Relaxed point defects in C41Si39 (C2)

Each is one defect in a periodic cell, named by the atoms that it adds and removes. Nearby atoms may have rearranged, and its site needn't be the most stable one. Unless it was free, the lattice is the bulk crystal's, which may come from another functional.

One Si vacancy (C164Si155), relaxed in r2SCAN:
319
Lattice="0 -8.677 0 -9.7009 -17.3539 -0.0003 0.0123 0 -38.8165" pbc="T T T"
C -4.859 -15.167 -38.787
C -6.149 -16.113 -38.394
C -6.122 -11.749 -38.393
C -1.29 -5.289 -38.403
Si -7.738 -19.496 -37.923
Si -7.714 -15.13 -37.908
Si -2.925 -13.036 -37.906
C -3.321 -8.433 -37.834
C -9.163 -25.025 -37.591
C -9.208 -20.744 -37.587
C -4.399 -14.22 -37.551
C -4.297 -9.719 -37.562
Si -0.999 -2.272 -37.145
Si -5.784 -17.336 -36.978
Si -5.765 -12.996 -36.984
Si -0.952 -6.571 -37.048
C -2.521 -7.729 -36.67
C -7.251 -18.446 -36.472
C -7.232 -14.084 -36.461
C -2.43 -11.983 -36.462
Si -8.729 -17.39 -36.063
Si -8.734 -21.738 -36.043
Si -3.895 -15.24 -36.045
Si -3.846 -10.84 -36.045
C -0.496 -1.144 -35.652
C -5.321 -16.311 -35.494
C -5.289 -11.939 -35.525
C -0.48 -5.508 -35.546
Si -1.953 -8.736 -35.137
Si -6.768 -19.551 -35.039
Si -6.77 -15.21 -35.031
Si -1.925 -4.394 -35.043
C -8.244 -20.639 -34.588
C -8.242 -16.304 -34.587
C -3.386 -14.152 -34.581
C -3.385 -9.793 -34.565
Si -4.826 -13.045 -34.073
Si -4.835 -8.717 -34.052
Si 0.008 -6.558 -34.082
Si -0.005 -2.207 -34.128
C -6.29 -18.482 -33.572
C -6.287 -14.128 -33.577
C -1.456 -7.648 -33.643
C -1.439 -3.3 -33.594
Si -7.755 -21.726 -33.11
Si -7.752 -17.391 -33.115
Si -2.895 -10.887 -33.107
Si -2.901 -6.558 -33.116
C -9.206 -22.821 -32.619
C -9.215 -18.478 -32.649
C -4.352 -16.31 -32.598
C -4.347 -11.971 -32.606
Si -0.968 -8.719 -32.154
Si -5.806 -15.219 -32.117
Si -5.807 -10.887 -32.116
Si -0.955 -4.377 -32.127
C -7.268 -20.647 -31.641
C -7.266 -16.309 -31.644
C -2.414 -9.804 -31.641
C -2.412 -5.469 -31.648
Si -8.72 -23.9 -31.154
Si -8.725 -19.559 -31.166
Si -3.864 -13.057 -31.146
Si -3.866 -8.717 -31.141
C -5.322 -14.139 -30.653
C -5.322 -9.804 -30.653
C -0.478 -7.636 -30.679
C -0.473 -3.294 -30.663
Si -6.78 -17.392 -30.175
Si -6.781 -13.053 -30.172
Si -1.928 -10.884 -30.173
Si -1.928 -6.548 -30.178
C -8.235 -22.819 -29.685
C -8.238 -18.478 -29.694
C -3.381 -11.973 -29.681
C -3.382 -7.633 -29.678
Si -9.688 -21.73 -29.196
Si -4.837 -15.223 -29.19
Si -4.837 -10.886 -29.19
Si 0.009 -0.038 -29.204
C -6.294 -16.31 -28.707
C -6.295 -11.971 -28.706
C -1.443 -9.802 -28.707
C -1.443 -5.465 -28.709
Si -7.751 -19.56 -28.222
Si -7.749 -15.223 -28.218
Si -2.897 -13.054 -28.215
Si -2.897 -8.715 -28.213
C -9.205 -24.987 -27.734
C -9.204 -20.648 -27.729
C -4.352 -14.14 -27.725
C -4.352 -9.803 -27.725
Si -5.808 -17.392 -27.239
Si -5.809 -13.053 -27.238
Si -0.958 -6.546 -27.241
Si -0.957 -2.206 -27.239
C -7.265 -18.479 -26.753
C -7.264 -14.141 -26.75
C -2.412 -11.971 -26.749
C -2.412 -7.632 -26.748
Si -8.718 -21.729 -26.262
Si -8.719 -17.391 -26.264
Si -3.867 -15.222 -26.259
Si -3.867 -10.884 -26.259
C -5.323 -16.309 -25.772
C -5.323 -11.971 -25.771
C -0.472 -5.463 -25.773
C -0.472 -1.124 -25.772
Si -6.778 -19.56 -25.284
Si -6.778 -15.222 -25.283
Si -1.927 -8.714 -25.281
Si -1.927 -4.376 -25.282
C -8.233 -20.647 -24.794
C -8.233 -16.309 -24.796
C -3.382 -14.14 -24.792
C -3.382 -9.801 -24.792
Si -9.688 -23.898 -24.305
Si -9.688 -19.56 -24.305
Si -4.837 -13.052 -24.304
Si -4.837 -8.714 -24.304
C -6.293 -18.478 -23.816
C -6.292 -14.14 -23.816
C -1.441 -7.632 -23.814
C -1.441 -3.293 -23.815
Si -7.747 -21.729 -23.327
Si -7.748 -17.39 -23.327
Si -2.896 -10.883 -23.325
Si -2.897 -6.544 -23.325
C -9.202 -22.816 -22.838
C -9.202 -18.478 -22.837
C -4.352 -16.308 -22.837
C -4.352 -11.97 -22.837
Si -5.807 -15.221 -22.348
Si -5.807 -10.882 -22.348
Si -0.956 -8.713 -22.347
Si -0.956 -4.375 -22.348
C -7.262 -20.647 -21.859
C -7.262 -16.308 -21.86
C -2.411 -9.8 -21.858
C -2.411 -5.462 -21.858
Si -8.717 -23.898 -21.37
Si -8.717 -19.559 -21.37
Si -3.866 -13.051 -21.37
Si -3.866 -8.713 -21.37
C -5.321 -14.139 -20.881
C -5.321 -9.8 -20.881
C -0.471 -7.631 -20.88
C -0.471 -3.292 -20.88
Si -6.776 -17.39 -20.392
Si -6.776 -13.051 -20.392
Si -1.926 -10.882 -20.391
Si -1.926 -6.543 -20.391
C -8.231 -22.815 -19.903
C -8.231 -18.477 -19.902
C -3.381 -11.969 -19.902
C -3.381 -7.631 -19.902
Si -9.686 -21.728 -19.413
Si -9.686 -17.389 -19.413
Si -4.836 -15.22 -19.413
Si -4.836 -10.882 -19.413
C -6.291 -16.307 -18.924
C -6.291 -11.969 -18.924
C -1.44 -9.799 -18.924
C -1.44 -5.461 -18.924
Si -7.746 -19.558 -18.435
Si -7.746 -15.22 -18.435
Si -2.895 -13.05 -18.435
Si -2.895 -8.712 -18.435
C -9.201 -24.984 -17.946
C -9.201 -20.645 -17.946
C -4.35 -14.138 -17.946
C -4.35 -9.799 -17.946
Si -5.805 -17.389 -17.457
Si -5.805 -13.05 -17.457
Si -0.955 -6.542 -17.457
Si -0.955 -2.204 -17.457
C -7.26 -18.476 -16.967
C -7.26 -14.137 -16.968
C -2.41 -11.968 -16.968
C -2.41 -7.63 -16.968
Si -8.715 -21.727 -16.479
Si -8.715 -17.388 -16.479
Si -3.865 -15.219 -16.479
Si -3.865 -10.881 -16.479
C -5.32 -16.306 -15.989
C -5.32 -11.968 -15.989
C -0.469 -5.46 -15.99
C -0.469 -1.122 -15.99
Si -6.774 -19.557 -15.5
Si -6.775 -15.219 -15.5
Si -1.924 -8.711 -15.501
Si -1.924 -4.373 -15.501
C -8.23 -20.644 -15.011
C -8.23 -16.306 -15.011
C -3.379 -14.137 -15.011
C -3.379 -9.798 -15.011
Si -9.685 -23.895 -14.523
Si -9.685 -19.557 -14.523
Si -4.834 -13.049 -14.522
Si -4.834 -8.711 -14.521
C -6.289 -18.475 -14.032
C -6.289 -14.136 -14.033
C -1.439 -7.628 -14.034
C -1.439 -3.29 -14.034
Si -7.744 -21.726 -13.544
Si -7.744 -17.387 -13.544
Si -2.894 -10.88 -13.544
Si -2.894 -6.541 -13.544
C -9.199 -22.813 -13.055
C -9.199 -18.474 -13.056
C -4.348 -16.306 -13.054
C -4.349 -11.967 -13.054
Si -5.803 -15.218 -12.565
Si -5.803 -10.879 -12.564
Si -0.954 -8.71 -12.567
Si -0.954 -4.372 -12.567
C -7.259 -20.643 -12.077
C -7.258 -16.305 -12.076
C -2.409 -9.797 -12.077
C -2.409 -5.459 -12.077
Si -8.714 -23.895 -11.588
Si -8.714 -19.556 -11.588
Si -3.863 -13.048 -11.586
Si -3.862 -8.71 -11.585
C -5.318 -14.136 -11.098
C -5.317 -9.797 -11.095
C -0.469 -7.627 -11.1
C -0.469 -3.289 -11.1
Si -6.773 -17.386 -10.608
Si -6.773 -13.048 -10.61
Si -1.923 -10.879 -10.61
Si -1.924 -6.54 -10.61
C -8.228 -22.812 -10.121
C -8.228 -18.473 -10.121
C -3.377 -11.965 -10.117
C -3.377 -7.628 -10.117
Si -9.685 -21.725 -9.634
Si -9.685 -17.386 -9.635
Si -4.832 -15.217 -9.631
Si -4.831 -10.877 -9.625
C -6.286 -16.304 -9.141
C -6.288 -11.965 -9.143
C -1.438 -9.797 -9.144
C -1.439 -5.458 -9.143
Si -7.743 -19.555 -8.655
Si -7.742 -15.217 -8.654
Si -2.892 -13.047 -8.649
Si -2.89 -8.709 -8.647
C -9.201 -24.98 -8.17
C -9.2 -20.642 -8.17
C -4.347 -14.135 -8.164
C -4.343 -9.795 -8.153
Si -5.8 -17.384 -7.671
Si -5.802 -13.046 -7.677
Si -0.955 -6.539 -7.677
Si -0.954 -2.201 -7.677
C -7.257 -18.471 -7.188
C -7.256 -14.134 -7.186
C -2.406 -11.965 -7.177
C -2.405 -7.63 -7.176
Si -8.715 -21.724 -6.707
Si -8.716 -17.386 -6.707
Si -3.861 -15.217 -6.697
Si -3.855 -10.876 -6.681
C -5.313 -16.303 -6.202
C -5.316 -11.961 -6.213
C -0.472 -5.454 -6.214
C -0.47 -1.119 -6.214
Si -6.77 -19.551 -5.721
Si -6.77 -15.215 -5.716
Si -1.917 -8.71 -5.7
Si -1.924 -4.369 -5.706
C -8.231 -20.638 -5.25
C -8.233 -16.303 -5.248
C -3.378 -14.14 -5.231
C -3.366 -9.799 -5.196
Si -9.687 -23.894 -4.756
Si -9.689 -19.558 -4.754
Si -4.829 -13.044 -4.753
Si -4.825 -8.709 -4.733
C -6.281 -18.463 -4.25
C -6.279 -14.121 -4.246
C -1.429 -7.625 -4.223
C -1.436 -3.283 -4.224
Si -7.749 -21.709 -3.787
Si -7.749 -17.382 -3.788
Si -2.898 -6.546 -3.761
Si -2.878 -10.873 -3.704
C -9.207 -22.803 -3.316
C -9.207 -18.481 -3.304
C -4.341 -16.324 -3.258
C -4.353 -11.976 -3.287
Si -5.786 -15.218 -2.786
Si -5.787 -10.875 -2.791
Si -0.95 -4.379 -2.764
Si -0.921 -8.713 -2.75
C -7.256 -16.275 -2.356
C -7.261 -20.605 -2.344
C -2.421 -5.466 -2.303
C -2.355 -9.774 -2.191
Si -8.714 -23.841 -1.846
Si -8.74 -19.521 -1.82
Si -3.897 -13.034 -1.804
Si -3.86 -8.702 -1.753
C -5.265 -9.875 -1.262
C -5.298 -14.221 -1.246
C -0.382 -7.687 -1.245
C -0.426 -3.38 -1.235
Si -6.718 -17.332 -0.915
Si -6.754 -12.982 -0.895
Si -1.918 -6.544 -0.843
Si -1.895 -10.9 -0.696
C -8.356 -22.629 -0.42
C -8.318 -18.254 -0.433
C -3.546 -11.807 -0.394
C -3.555 -7.535 -0.254
C -9.313 -17.092 -0.112
C -9.66 -21.696 -0.011
C -4.806 -10.789 -0.007
